Relaxed point defects in BaZn2O3 (Cmc21)

Each is one defect in a periodic cell, named by the atoms that it adds and removes. Nearby atoms may have rearranged, and its site needn't be the most stable one. Unless it was free, the lattice is the bulk crystal's, which may come from another functional.

One O vacancy (Ba12O35Zn24), relaxed in r2SCAN:
71
Lattice="10.5625 0 0 0 0 -11.1752 -15.8437 9.0842 16.7628" pbc="T T T"
Zn 1.949 0.983 -9.316
O 8.145 0.672 -7.707
O 5.162 1.462 -6.978
Zn 3.157 1.801 -6.982
Ba -0.255 1.827 -6.8
Zn -3.52 2.018 -6.809
O 2.934 2.338 -5.037
O -3.076 2.285 -4.904
Ba 5.149 1.305 -4.108
O -0.049 1.628 -4.116
Zn 8.636 0.985 -3.979
Zn 1.839 1.065 -4.047
O 2.232 0.713 -2.142
O 8.319 0.711 -2.07
O 3.006 3.689 -2.131
O -3.086 3.81 -2.105
O 5.283 1.458 -1.356
O -0.042 4.469 -1.363
Ba -5.347 4.851 -1.324
Ba 0.024 1.738 -1.209
Zn 3.376 1.979 -1.189
Zn -3.39 2.059 -1.235
Zn -8.705 5.005 -1.248
Zn -1.928 5.126 -1.218
O -2.957 2.347 0.677
O 2.979 2.252 0.715
O -8.353 5.324 0.656
O -2.273 5.39 0.705
O -5.317 4.581 1.388
Ba 5.319 1.282 1.476
Zn 3.349 4.004 1.533
Ba -0.023 4.273 1.515
Zn 8.686 0.993 1.591
O 0.032 1.547 1.602
Zn -3.41 4.058 1.569
O 2.898 3.645 3.418
O -3.115 3.752 3.502
O -8.286 6.713 3.47
O -2.207 6.818 3.457
O -0.083 4.468 4.22
O -5.252 7.466 4.203
Ba -5.448 4.72 4.284
Zn 1.819 4.981 4.345
Ba -10.511 7.833 4.282
Zn -7.14 8.037 4.345
Zn -1.968 5.089 4.364
Zn -13.935 8.081 4.38
O -8.367 5.335 6.241
O -2.299 5.383 6.288
O -13.593 8.429 6.302
O -7.477 8.362 6.264
O -5.336 4.564 6.994
O -10.53 7.658 7.009
Zn -3.434 4.034 7.138
Zn 3.323 4.017 7.121
Ba -0.052 4.317 7.128
Zn -8.644 7.066 7.141
Ba -5.232 7.295 7.075
Zn -1.867 7.115 7.164
O -8.221 6.709 9.039
O -2.209 6.888 9.091
O -5.198 7.66 9.761
Zn -13.863 8.395 9.813
Ba -10.466 7.848 9.879
Zn -7.124 8.061 9.93
O -13.537 8.452 11.795
O -7.44 8.336 11.86
Ba -5.16 7.312 12.649
O -10.516 7.69 12.592
Zn -12.411 7.132 12.708
Zn -8.634 7.059 12.734
